Relaxed surfaces of Rb2SnF2Cl2 (Pnma)

Miller indices refer to the conventional cell with roughly a = 8.8 Å, b = 16.9 Å, c = 5.0 Å. A slab's termination, or an adsorbate's site, needn't be the most stable one. Unless it was free, the lattice is the bulk crystal's, which may come from another functional.

A (010) slab (8 Cl, 8 F, 8 Rb and 4 Sn atoms), relaxed in r2SCAN+rVV10:
28
Lattice="4.9782 0 0 0 8.8282 0 0 0 29.9223" pbc="T T F"
Cl 3.77 3.313 7.956
Cl 3.698 7.727 7.956
Rb 1.245 1.105 8.401
Rb 1.245 5.519 8.401
F 2.515 0.297 10.724
F 4.955 1.912 10.725
Sn 3.477 3.31 10.726
F 4.953 4.711 10.724
F 2.512 6.326 10.725
Sn 3.991 7.724 10.726
Rb 1.245 1.103 13.104
Rb 1.244 5.517 13.104
Cl 3.782 3.31 13.531
Cl 3.686 7.724 13.531
Cl 1.292 1.104 16.392
Cl 1.197 5.518 16.392
Rb 3.734 3.311 16.819
Rb 3.733 7.726 16.819
Sn 0.988 1.104 19.197
F 2.466 2.502 19.197
F 0.025 4.117 19.198
Sn 1.501 5.518 19.197
F 0.023 6.916 19.197
F 2.464 8.531 19.198
Rb 3.734 3.309 21.521
Rb 3.734 7.724 21.521
Cl 1.28 1.101 21.966
Cl 1.209 5.516 21.966

A (010) slab (8 Cl, 8 F, 8 Rb and 4 Sn atoms), relaxed in r2SCAN+rVV10:
28
Lattice="4.9782 0 0 0 8.8282 0 0 0 32.7767" pbc="T T F"
Sn 3.453 7.726 7.794
F 2.069 0.321 8.028
F 2.022 6.35 8.04
Rb 1.227 1.275 10.364
Rb 1.228 5.357 10.375
Cl 3.774 7.73 10.417
Cl 3.72 3.317 10.778
Cl 1.289 1.058 13.597
Cl 1.207 5.543 13.609
Rb 3.736 3.3 14.008
Rb 3.735 7.716 14.009
Sn 0.986 1.094 16.385
F 2.464 2.492 16.387
F 0.031 4.105 16.39
Sn 1.503 5.509 16.392
F 0.026 6.906 16.39
F 2.458 8.519 16.387
Rb 3.732 3.302 18.767
Rb 3.731 7.714 18.769
Cl 1.282 1.129 19.168
Cl 1.2 5.472 19.18
Cl 3.747 7.732 21.999
Rb 1.262 0.943 22.402
Cl 3.693 3.315 22.36
Rb 1.262 5.689 22.412
F 0.467 1.936 24.737
F 0.42 4.735 24.748
Sn 4.014 3.312 24.983

A (201) slab (32 Cl, 32 F, 32 Rb and 16 Sn atoms), relaxed in r2SCAN+rVV10:
112
Lattice="13.3067 0 0 0 16.8767 0 0 0 28.7138" pbc="T T F"
F 0.958 4.219 8.307
F 4.296 12.658 8.352
F 4.093 4.219 8.846
F 7.419 12.658 8.869
F 7.348 4.219 9.137
Sn 9.37 4.219 9.147
F 10.672 12.658 9.069
Sn 12.693 12.658 9.091
Rb 12.565 1.869 9.216
Rb 12.565 6.569 9.216
Cl 12.444 9.901 9.349
Rb 2.598 10.315 9.272
Rb 9.062 10.366 9.297
Rb 9.062 14.949 9.297
Rb 2.598 15 9.272
Cl 12.444 15.414 9.349
Cl 9.126 1.456 9.404
Rb 5.739 1.936 9.351
Rb 5.739 6.502 9.351
Cl 9.126 6.982 9.404
Cl 2.474 1.411 9.498
Cl 2.474 7.027 9.498
Cl 5.813 9.836 9.561
Cl 5.813 15.479 9.561
Sn 2.302 4.219 9.826
Sn 5.639 12.658 9.871
F 12.327 4.219 10.716
F 2.376 12.658 10.772
F 12.673 12.658 11.116
F 9.355 4.219 11.172
Cl 12.332 1.442 12.529
Cl 12.332 6.997 12.529
Rb 8.973 1.833 12.648
F 3.873 4.219 12.639
Rb 8.973 6.605 12.648
Cl 2.359 9.879 12.596
Rb 12.315 10.278 12.597
Sn 9.235 12.658 12.619
Rb 12.315 15.037 12.597
Cl 2.359 15.436 12.596
Sn 5.904 4.219 12.666
Sn 12.094 4.219 12.745
F 7.207 12.658 12.66
Cl 5.634 1.446 12.816
Rb 2.324 1.855 12.778
Rb 2.324 6.583 12.778
Cl 5.634 6.992 12.816
Cl 8.972 9.883 12.751
Rb 5.655 10.289 12.831
Sn 2.127 12.658 12.799
Rb 5.655 15.026 12.831
Cl 8.972 15.432 12.751
F 0.807 4.219 12.922
F 4.144 12.658 12.99
F 11.81 12.658 14.023
F 8.439 4.219 14.067
F 9.132 12.658 14.647
F 5.761 4.219 14.691
F 0.12 4.219 15.724
F 3.457 12.658 15.792
Rb 11.916 1.851 15.883
Sn 2.138 4.219 15.915
Rb 11.916 6.587 15.883
Cl 11.937 9.885 15.898
Rb 1.941 10.294 15.936
Rb 1.941 15.021 15.936
Cl 11.937 15.43 15.898
Cl 8.599 1.445 15.963
Cl 8.599 6.993 15.963
Sn 5.477 12.658 15.969
Sn 11.667 12.658 16.048
Cl 1.905 1.44 16.118
Rb 5.255 1.84 16.117
Sn 8.336 4.219 16.095
F 10.364 4.219 16.054
Rb 5.255 6.598 16.117
Cl 1.905 6.998 16.118
Rb 8.598 10.271 16.065
F 0.392 12.658 16.074
Rb 8.598 15.044 16.065
Cl 5.239 9.88 16.185
Cl 5.239 15.435 16.185
F 8.216 12.658 17.541
F 4.898 4.219 17.597
F 1.888 4.219 17.942
F 5.244 12.658 17.998
Sn 11.932 4.219 18.843
Sn 1.962 12.658 18.888
Cl 11.758 1.398 19.153
Cl 11.758 7.04 19.153
Cl 1.79 9.85 19.216
Cl 1.79 15.465 19.216
Cl 8.445 9.894 19.31
Cl 8.445 15.421 19.31
Cl 5.127 1.463 19.365
Rb 1.666 1.876 19.442
Rb 8.509 1.928 19.416
Rb 8.509 6.51 19.416
Rb 1.666 6.562 19.442
Cl 5.127 6.975 19.365
Rb 11.832 10.374 19.363
Rb 11.832 14.941 19.363
Rb 5.006 10.307 19.498
Rb 5.006 15.008 19.498
Sn 4.878 4.219 19.623
F 6.899 4.219 19.644
Sn 8.201 12.658 19.567
F 10.223 12.658 19.577
F 10.152 4.219 19.845
F 0.172 12.658 19.868
F 13.275 4.219 20.362
F 3.307 12.658 20.407

A (111) slab (24 Cl, 24 F, 24 Rb and 12 Sn atoms), relaxed in r2SCAN+rVV10:
84
Lattice="10.1351 0 0 2.4453 17.4249 0 0 0 28.7762" pbc="T T F"
Cl 0.217 1.067 8.03
Sn 0.56 3.628 8.278
Rb 3.279 6.374 8.387
F 8.727 3.705 8.812
F 3.736 3.778 8.943
Rb 7.329 1.381 9.04
Cl 3.343 9.454 9.108
Cl 10.464 6.469 9.417
Sn 3.613 12.103 9.399
Rb 6.312 14.802 9.419
Cl 4.34 0.486 9.95
F 11.786 12.051 9.923
F 6.735 12.207 10.002
Rb 10.369 9.639 10.131
F 1.071 3.272 10.215
Rb 7.451 5.725 10.276
F 6.069 3.335 10.378
Cl 3.393 14.795 10.538
Sn 4.085 3.142 10.83
Cl 7.281 8.942 11.037
Rb 1.097 0.593 11.135
F 4.125 11.684 11.32
Cl 4.281 5.902 11.42
F 9.101 11.7 11.407
Rb 10.508 14.058 11.388
Sn 7.123 11.55 11.875
Cl 10.459 17.328 12.028
Rb 1.089 5.174 12.317
Rb 4.163 9.054 12.259
Cl 7.361 14.378 12.439
Sn 8.199 2.672 12.569
F 1.125 2.52 13.183
F 6.269 2.523 13.175
Cl 11.14 8.336 13.222
Rb 4.927 0.093 13.3
Cl 8.063 5.294 13.525
Rb 4.205 13.597 13.455
Sn 11.305 11.072 13.686
Cl 4.222 16.813 14.152
Rb 8.001 8.5 14.308
F 9.369 10.923 14.271
F 4.228 10.958 14.311
F 3.565 2.186 14.505
F 8.706 2.15 14.465
Rb 4.934 4.608 14.468
Cl 11.158 13.721 14.625
Sn 1.629 2.037 15.091
Cl 4.872 7.814 15.252
Rb 11.175 16.936 15.321
Rb 8.008 13.016 15.477
Cl 1.795 4.773 15.555
F 1.675 10.588 15.593
F 6.665 10.585 15.601
Sn 4.735 10.437 16.207
Cl 8.019 16.155 16.337
Rb 8.771 4.055 16.517
Rb 1.71 7.934 16.46
Cl 4.921 13.205 16.748
Sn 5.811 1.558 16.901
F 3.833 1.409 17.369
Cl 8.653 7.206 17.356
Rb 4.871 16.476 17.389
F 8.809 1.424 17.456
Rb 11.838 12.515 17.641
Cl 5.653 4.166 17.739
Sn 8.85 9.966 17.946
Cl 11.986 15.739 18.238
F 6.865 9.774 18.398
Rb 5.484 7.383 18.501
Rb 2.565 3.469 18.645
F 1.729 9.837 18.561
F 6.199 0.902 18.775
Cl 8.595 12.623 18.826
F 1.149 1.058 18.853
Sn 9.322 1.006 19.377
Cl 2.47 6.639 19.359
Rb 9.067 15.731 19.357
Cl 9.591 3.655 19.669
Rb 5.605 11.728 19.736
F 9.199 9.331 19.833
F 4.207 9.403 19.964
Rb 9.655 6.734 20.389
Sn 2.239 9.48 20.498
Cl 2.582 12.041 20.746

A (011) slab (24 Cl, 24 F, 24 Rb and 12 Sn atoms), relaxed in r2SCAN+rVV10 with the first 40 atoms held:
84
Lattice="8.8282 0 0 0 17.5956 0 0 0 31.7332" pbc="T T F"
Cl 3.31 8.396 12.725
Cl 7.724 8.417 12.654
Cl 1.104 17.193 12.725
Cl 5.518 17.214 12.654
Sn 1.102 2.36 13.228
Sn 3.312 11.158 13.228
Sn 5.516 2.212 13.73
Sn 7.726 11.01 13.73
Cl 5.518 4.975 14.234
Cl 7.724 13.772 14.234
Cl 1.104 4.954 14.305
Cl 3.31 13.751 14.305
F 2.498 1.942 14.645
F 8.527 1.944 14.639
F 1.916 10.74 14.645
F 4.715 10.742 14.639
Rb 1.103 8.117 15.199
Rb 5.517 8.117 15.199
Rb 3.311 16.915 15.199
Rb 7.725 16.915 15.199
Rb 3.311 3.845 16.534
Rb 7.725 3.845 16.534
Rb 1.103 12.643 16.534
Rb 5.517 12.643 16.534
F 4.113 1.22 17.094
F 6.913 1.222 17.088
F 0.301 10.018 17.094
F 6.33 10.019 17.088
Cl 7.724 7.008 17.429
Cl 5.518 15.806 17.429
Cl 3.31 6.987 17.5
Cl 1.104 15.785 17.5
Sn 1.102 0.952 18.003
Sn 3.312 9.75 18.003
Sn 5.516 0.804 18.505
Sn 7.726 9.602 18.505
Cl 5.518 3.566 19.008
Cl 7.724 12.364 19.008
Cl 1.104 3.545 19.08
Cl 3.31 12.343 19.08
Cl 0.985 1.156 8.13
Cl 3.429 9.954 8.13
Sn 1.035 3.803 8.418
Sn 3.379 12.601 8.418
F 2.464 3.41 9.83
F 8.396 3.462 9.812
Cl 1.044 6.398 9.775
F 1.951 12.208 9.83
F 4.847 12.26 9.812
Cl 3.37 15.196 9.775
Rb 3.237 0.758 10.351
Rb 7.698 0.907 10.415
Rb 1.177 9.556 10.351
Rb 5.544 9.705 10.415
Rb 3.248 5.208 11.727
Rb 1.166 14.006 11.727
Rb 7.757 5.235 11.783
Rb 5.485 14.033 11.783
F 4.139 2.619 12.294
F 6.915 2.656 12.325
F 0.276 11.416 12.294
F 6.327 11.454 12.325
F 2.501 0.508 19.408
F 8.553 0.545 19.44
F 1.913 9.306 19.408
F 4.69 9.343 19.44
Rb 1.071 6.727 19.95
Rb 5.58 6.754 20.006
Rb 3.343 15.524 19.95
Rb 7.662 15.551 20.006
Rb 3.284 2.257 21.319
Rb 1.13 11.055 21.319
Rb 7.651 2.405 21.382
Rb 5.591 11.203 21.382
F 0.433 8.499 21.921
F 6.365 8.552 21.903
F 3.981 17.297 21.921
F 6.878 17.349 21.903
Cl 7.784 5.564 21.959
Cl 5.459 14.362 21.959
Sn 7.793 8.158 23.315
Sn 5.45 16.956 23.315
Cl 5.399 2.008 23.603
Cl 7.844 10.805 23.603
